Relaxed structures: I4/m Hf5Te4(110) on P-4m2 InGaSb2(100) [zincblende (110)]

5 cells of Hf5Te4(110) on 5 of InGaSb2(100), with [1-1-1] along [011]; the film is strained by +0.8% and −1.0% in the plane and +0.2% along its normal. The learned potential PET-MAD placed the film on the substrate, for up to three pairs of terminations. DFT then relaxed up to 6 Å on each side of the interface, with the rest of the substrate held and the rest of the film rigid, and the same atoms of each slab alone.

The interface (25 Ga, 50 Hf, 25 In, 50 Sb and 40 Te atoms), relaxed in r2SCAN+rVV10:
190
Lattice="4.4447 6.3882 0 -13.3339 12.7764 0 0 0 50.4" pbc="T T F"
Sb -0.003 1.559 7.473
Sb -4.447 7.947 7.473
Sb -0.003 7.947 7.473
Sb -8.892 14.336 7.473
Sb -4.447 14.336 7.473
Ga -2.225 2.757 8.333
Ga -6.67 9.146 8.333
Ga -2.225 9.146 8.333
Ga -11.115 15.534 8.333
Ga -6.67 15.534 8.333
In 0.003 0.08 9.905
In -4.442 6.468 9.905
In 0.003 6.468 9.905
In -8.887 12.856 9.905
In -4.442 12.856 9.905
Sb -2.223 4.736 10.066
Sb 2.222 4.736 10.066
Sb -11.112 11.124 10.066
Sb -6.668 11.124 10.066
Sb -2.223 11.124 10.066
Sb 0 1.708 12.233
Ga -2.222 3.194 12.233
Ga 2.222 3.194 12.233
Sb -4.445 8.096 12.233
Sb 0 8.096 12.233
Ga -6.667 9.582 12.233
Ga -2.222 9.582 12.233
Sb -8.889 14.484 12.233
Sb -4.445 14.484 12.233
Ga -6.667 15.971 12.233
In 0 0 14.456
Sb -2.222 4.681 14.456
Sb 2.222 4.681 14.456
In -4.445 6.388 14.456
In 0 6.388 14.456
Sb -11.112 11.069 14.456
Sb -6.667 11.069 14.456
Sb -2.222 11.069 14.456
In -8.889 12.776 14.456
In -4.445 12.776 14.456
Sb 0 1.708 16.678
Ga -2.222 3.194 16.678
Ga 2.222 3.194 16.678
Sb -4.445 8.096 16.678
Sb 0 8.096 16.678
Ga -6.667 9.582 16.678
Ga -2.222 9.582 16.678
Sb -8.889 14.484 16.678
Sb -4.445 14.484 16.678
Ga -6.667 15.971 16.678
In 0 0 18.9
Sb -2.222 4.681 18.9
Sb 2.222 4.681 18.9
In -4.445 6.388 18.9
In 0 6.388 18.9
Sb -11.112 11.069 18.9
Sb -6.667 11.069 18.9
Sb -2.222 11.069 18.9
In -8.889 12.776 18.9
In -4.445 12.776 18.9
Sb 0 1.708 21.123
Ga -2.222 3.194 21.123
Ga 2.222 3.194 21.123
Sb -4.445 8.096 21.123
Sb 0 8.096 21.123
Ga -6.667 9.582 21.123
Ga -2.222 9.582 21.123
Sb -8.889 14.484 21.123
Sb -4.445 14.484 21.123
Ga -6.667 15.971 21.123
Sb -11.14 11.149 23.183
Sb 2.087 4.679 23.303
In 4.341 6.344 23.299
Sb -6.522 11.131 23.338
In -8.82 12.686 23.251
Sb -2.311 4.656 23.384
In -0.116 6.409 23.376
Sb -2.156 11.005 23.412
In -4.282 12.821 23.373
In -4.489 6.492 23.491
Sb -8.917 14.52 25.313
Ga -6.7 15.991 25.267
Ga 2.109 3.045 25.379
Sb -8.76 8.406 25.397
Ga -2.292 3.065 25.542
Sb -0.109 1.515 25.61
Sb -0.078 7.987 25.72
Ga -2.283 9.562 25.694
Sb -4.557 8.197 25.82
Ga -6.622 10.032 25.79
In -8.894 18.469 27.419
Sb -10.874 10.805 27.538
In 0.052 5.908 27.685
Sb -6.522 12.172 27.677
In -9.364 13.269 27.739
Sb -2.344 11.259 27.77
Sb 2.188 3.991 27.855
Sb -2.315 4.345 27.868
In -4.007 13.746 27.94
In -4.359 6.454 28.087
Hf -4.476 11.862 30.115
Te 0.071 7.885 30.178
Hf -0.869 10.636 30.244
Hf -11.28 14.508 30.193
Te 3.816 6.822 30.252
Te -3.534 9.128 30.295
Te -7.049 10.36 30.405
Hf -8.052 13.147 30.409
Hf -1.906 3.02 30.46
Te -10.583 11.74 30.534
Te 0.683 4.229 31.047
Te -6.441 6.767 31.092
Te -5.552 14.416 31.06
Te -8.982 15.808 31.088
Te -2.89 5.571 31.18
Hf 1.691 6.645 32.351
Hf -1.908 7.956 32.371
Hf -5.478 9.143 32.471
Hf -9.027 10.406 32.487
Hf -8.181 18.175 32.475
Hf 0.692 9.558 32.825
Hf -2.887 10.817 32.812
Hf -6.413 12.072 32.842
Hf -0.119 1.9 32.854
Hf -9.939 13.435 32.867
Hf 2.443 3.558 33.241
Hf -1.092 4.766 33.288
Hf -4.721 6.07 33.31
Hf -3.815 13.706 33.263
Hf -7.318 15 33.299
Te -0.152 7.179 34.549
Te 3.361 5.923 34.636
Te -3.705 8.444 34.626
Te -10.844 11.018 34.632
Te -7.281 9.712 34.66
Hf -2.107 2.114 35.278
Hf -1.218 9.78 35.278
Hf -4.774 11.058 35.278
Hf -8.33 12.335 35.278
Hf -11.885 13.613 35.278
Te 0.429 3.534 35.385
Te -3.126 4.811 35.385
Te -2.238 12.477 35.385
Te -5.793 13.755 35.385
Te -9.349 15.033 35.385
Te 1.878 7.266 37.859
Te -1.677 8.543 37.859
Te -5.233 9.821 37.859
Te -8.789 11.099 37.859
Te -12.345 12.376 37.859
Hf -0.03 2.298 37.966
Hf -3.585 3.575 37.966
Hf -2.697 11.241 37.966
Hf -6.252 12.519 37.966
Hf -9.808 13.797 37.966
Te 2.469 3.622 38.638
Te -1.086 4.9 38.638
Te -4.642 6.178 38.638
Te -3.753 13.844 38.638
Te -7.309 15.121 38.638
Hf 3.43 6.013 39.99
Hf -0.126 7.29 39.99
Hf -3.681 8.568 39.99
Hf -7.237 9.845 39.99
Hf -10.793 11.123 39.99
Hf -1.954 2.531 40.35
Hf -1.065 10.197 40.35
Hf -4.621 11.475 40.35
Hf -8.176 12.753 40.35
Hf -11.732 14.03 40.35
Hf 0.661 4.174 40.853
Hf -2.894 5.451 40.853
Hf -6.45 6.729 40.853
Hf -5.561 14.395 40.853
Hf -9.117 15.672 40.853
Te 1.606 6.517 42.239
Te -1.95 7.794 42.239
Te -5.505 9.072 42.239
Te -9.061 10.35 42.239
Te -8.172 18.016 42.239
Hf -0.327 1.487 42.545
Hf 0.562 9.153 42.545
Hf -2.994 10.431 42.545
Hf -6.55 11.709 42.545
Hf -10.105 12.986 42.545
Te -1.374 4.124 42.961
Te -4.93 5.402 42.961
Te -4.041 13.067 42.961
Te -7.597 14.345 42.961
Te -11.152 15.623 42.961

The strained slab of I4/m Hf5Te4(110) alone (50 Hf and 40 Te atoms), relaxed in r2SCAN+rVV10:
90
Lattice="4.4447 6.3882 0 -13.3339 12.7764 0 0 0 25.92" pbc="T T F"
Te 3.651 6.675 6.627
Te 0.095 7.953 6.627
Te -3.46 9.231 6.627
Te -7.016 10.508 6.627
Te -10.572 11.786 6.627
Hf -1.829 2.919 7.048
Hf -0.94 10.586 7.046
Hf -4.496 11.863 7.048
Hf -8.051 13.14 7.047
Hf -11.607 14.419 7.047
Te 0.681 4.269 7.345
Te -2.874 5.547 7.345
Te -6.43 6.824 7.344
Te -5.541 14.49 7.346
Te -9.097 15.768 7.344
Hf 1.599 6.589 8.741
Hf -1.957 7.867 8.741
Hf -5.512 9.144 8.741
Hf -9.069 10.422 8.741
Hf -8.179 18.087 8.741
Hf -0.19 1.891 9.236
Hf 0.698 9.557 9.236
Hf -2.856 10.835 9.236
Hf -6.413 12.112 9.236
Hf -9.968 13.39 9.236
Hf 2.436 3.54 9.583
Hf -1.12 4.818 9.583
Hf -4.676 6.096 9.583
Hf -3.786 13.761 9.583
Hf -7.343 15.04 9.583
Te 3.373 5.906 10.941
Te -0.183 7.184 10.942
Te -3.739 8.461 10.942
Te -7.295 9.739 10.941
Te -10.85 11.016 10.942
Hf -2.12 2.123 11.616
Hf -1.231 9.788 11.616
Hf -4.787 11.066 11.616
Hf -8.342 12.344 11.616
Hf -11.898 13.621 11.616
Te 0.417 3.542 11.723
Te -3.139 4.82 11.723
Te -2.25 12.486 11.723
Te -5.806 13.763 11.723
Te -9.362 15.041 11.723
Te 1.866 7.274 14.196
Te -1.69 8.552 14.196
Te -5.246 9.829 14.196
Te -8.801 11.107 14.196
Te -12.357 12.384 14.196
Hf -0.042 2.306 14.303
Hf -3.598 3.583 14.303
Hf -2.709 11.249 14.303
Hf -6.265 12.527 14.303
Hf -9.821 13.805 14.303
Te 2.457 3.631 14.976
Te -1.099 4.908 14.976
Te -4.655 6.186 14.976
Te -3.766 13.852 14.976
Te -7.322 15.129 14.976
Hf 3.417 6.021 16.327
Hf -0.138 7.298 16.327
Hf -3.694 8.576 16.327
Hf -7.25 9.854 16.327
Hf -10.806 11.131 16.327
Hf -1.966 2.539 16.687
Hf -1.077 10.205 16.687
Hf -4.633 11.483 16.687
Hf -8.189 12.761 16.687
Hf -11.745 14.038 16.687
Hf 0.649 4.182 17.191
Hf -2.907 5.459 17.191
Hf -6.463 6.737 17.191
Hf -5.574 14.403 17.191
Hf -9.129 15.681 17.191
Te 1.593 6.525 18.576
Te -1.962 7.803 18.576
Te -5.518 9.08 18.576
Te -9.074 10.358 18.576
Te -8.185 18.024 18.576
Hf -0.34 1.496 18.882
Hf 0.549 9.161 18.882
Hf -3.007 10.439 18.882
Hf -6.562 11.717 18.882
Hf -10.118 12.994 18.882
Te -1.387 4.132 19.298
Te -4.942 5.41 19.298
Te -4.053 13.075 19.298
Te -7.609 14.353 19.298
Te -11.165 15.631 19.298

The interface (25 Ga, 50 Hf, 25 In, 50 Sb and 40 Te atoms), relaxed in r2SCAN+rVV10:
190
Lattice="4.4447 6.3882 0 -13.3339 12.7764 0 0 0 50.4" pbc="T T F"
Sb -2.229 4.46 7.464
Sb 2.215 4.46 7.464
Sb -11.119 10.848 7.464
Sb -6.674 10.848 7.464
Sb -2.229 10.848 7.464
In -4.452 5.939 8.214
In -0.007 5.939 8.214
In -8.896 12.327 8.214
In -4.452 12.327 8.214
In -8.896 18.715 8.214
Ga -2.217 3.246 9.846
Ga 2.228 3.246 9.846
Ga -6.662 9.634 9.846
Ga -2.217 9.634 9.846
Ga -6.662 16.023 9.846
Sb 0.003 1.752 9.906
Sb -4.441 8.14 9.906
Sb 0.003 8.14 9.906
Sb -8.886 14.528 9.906
Sb -4.441 14.528 9.906
In 0 0 12.124
Sb -2.222 4.681 12.124
Sb 2.222 4.681 12.124
In -4.445 6.388 12.124
In 0 6.388 12.124
Sb -11.112 11.069 12.124
Sb -6.667 11.069 12.124
Sb -2.222 11.069 12.124
In -8.889 12.776 12.124
In -4.445 12.776 12.124
Sb 0 1.708 14.346
Ga -2.222 3.194 14.346
Ga 2.222 3.194 14.346
Sb -4.445 8.096 14.346
Sb 0 8.096 14.346
Ga -6.667 9.582 14.346
Ga -2.222 9.582 14.346
Sb -8.889 14.484 14.346
Sb -4.445 14.484 14.346
Ga -6.667 15.971 14.346
In 0 0 16.568
Sb -2.222 4.681 16.568
Sb 2.222 4.681 16.568
In -4.445 6.388 16.568
In 0 6.388 16.568
Sb -11.112 11.069 16.568
Sb -6.667 11.069 16.568
Sb -2.222 11.069 16.568
In -8.889 12.776 16.568
In -4.445 12.776 16.568
Sb 0 1.708 18.791
Ga -2.222 3.194 18.791
Ga 2.222 3.194 18.791
Sb -4.445 8.096 18.791
Sb 0 8.096 18.791
Ga -6.667 9.582 18.791
Ga -2.222 9.582 18.791
Sb -8.889 14.484 18.791
Sb -4.445 14.484 18.791
Ga -6.667 15.971 18.791
In 0 0 21.013
Sb -2.222 4.681 21.013
Sb 2.222 4.681 21.013
In -4.445 6.388 21.013
In 0 6.388 21.013
Sb -11.112 11.069 21.013
Sb -6.667 11.069 21.013
Sb -2.222 11.069 21.013
In -8.889 12.776 21.013
In -4.445 12.776 21.013
Sb -0.011 1.68 23.216
Ga -2.266 3.113 23.151
Ga -2.239 9.566 23.213
Sb -8.809 14.5 23.226
Ga -11.078 15.875 23.166
Sb -0.047 8.023 23.277
Sb -4.47 8.102 23.265
Ga -6.654 9.668 23.278
Sb -4.394 14.516 23.257
Ga -6.594 16.027 23.265
In -8.906 18.982 25.294
Sb 2.251 4.439 25.446
Sb -2.268 4.563 25.371
In 0.064 6.133 25.377
Sb -2.265 11.135 25.394
Sb -6.659 11.26 25.447
In -4.416 6.349 25.462
Sb -10.984 11.114 25.485
In -8.895 13.008 25.601
In -4.404 12.966 25.605
Ga -2.457 2.501 27.002
Ga -2.362 9.197 27.156
Ga -6.669 9.809 27.634
Sb -0.354 1.209 27.694
Sb -0.267 7.716 27.678
Sb -4.63 8.039 27.733
Sb -8.706 14.749 27.82
Sb -4.417 14.552 27.949
Ga -6.493 16.325 27.915
Ga -10.268 16.95 28.037
Hf 3.249 5.976 30.202
Hf -7.633 9.788 30.249
Te -8.543 12.518 30.245
Te -1.42 10.05 30.328
Te -5 11.213 30.276
Te -2.22 2.325 30.397
Te -11.972 13.82 30.394
Hf -3.889 8.547 30.473
Hf -11.087 11.132 30.468
Hf -0.339 7.347 30.587
Te 0.745 4.743 30.993
Te -2.839 5.975 31.038
Te -6.448 7.282 31.053
Te -9.093 16.197 31.102
Te -5.622 14.923 31.171
Hf -0.202 2.362 32.431
Hf 0.628 10.025 32.441
Hf -2.95 11.303 32.444
Hf -6.552 12.498 32.367
Hf -9.965 13.802 32.479
Hf -5.583 9.622 32.84
Hf 1.622 7.063 32.868
Hf -2.012 8.366 32.876
Hf -9.114 10.88 32.877
Hf -12.672 12.185 32.87
Hf -1.022 5.453 33.249
Hf -4.615 6.736 33.244
Hf 2.497 4.166 33.26
Hf -8.162 7.985 33.269
Hf -7.331 15.66 33.337
Te -1.995 3.067 34.619
Te -1.127 10.734 34.616
Te -4.712 11.995 34.598
Te -11.772 14.556 34.634
Te -8.208 13.255 34.651
Hf 3.484 6.835 35.278
Hf -0.072 8.113 35.278
Hf -3.628 9.391 35.278
Hf -7.184 10.668 35.278
Hf -10.739 11.946 35.278
Te 0.947 5.416 35.385
Te -2.609 6.694 35.385
Te -6.164 7.971 35.385
Te -5.275 15.637 35.385
Te -8.831 16.915 35.385
Te -0.502 1.684 37.859
Te 0.387 9.35 37.859
Te -3.169 10.628 37.859
Te -6.724 11.905 37.859
Te -10.28 13.183 37.859
Hf 1.406 6.652 37.966
Hf -2.15 7.93 37.966
Hf -5.705 9.207 37.966
Hf -9.261 10.485 37.966
Hf -8.372 18.151 37.966
Te 2.463 4.05 38.638
Te -1.093 5.327 38.638
Te -4.649 6.605 38.638
Te -8.204 7.883 38.638
Te -7.315 15.549 38.638
Hf -2.054 2.937 39.99
Hf -1.165 10.603 39.99
Hf -4.72 11.881 39.99
Hf -8.276 13.158 39.99
Hf -11.832 14.436 39.99
Hf 3.33 6.419 40.349
Hf -0.226 7.696 40.349
Hf -3.781 8.974 40.349
Hf -7.337 10.251 40.349
Hf -10.893 11.529 40.349
Hf 0.715 4.776 40.853
Hf -2.841 6.054 40.853
Hf -6.397 7.331 40.853
Hf -5.508 14.997 40.853
Hf -9.063 16.275 40.853
Te -0.23 2.433 42.239
Te -3.785 3.711 42.239
Te -2.896 11.377 42.239
Te -6.452 12.654 42.239
Te -10.008 13.932 42.239
Hf 1.704 7.462 42.544
Hf -1.852 8.74 42.544
Hf -5.408 10.018 42.544
Hf -8.964 11.295 42.544
Hf -12.519 12.573 42.544
Te 2.75 4.826 42.96
Te -0.805 6.104 42.96
Te -4.361 7.381 42.96
Te -7.917 8.659 42.96
Te -7.028 16.325 42.96
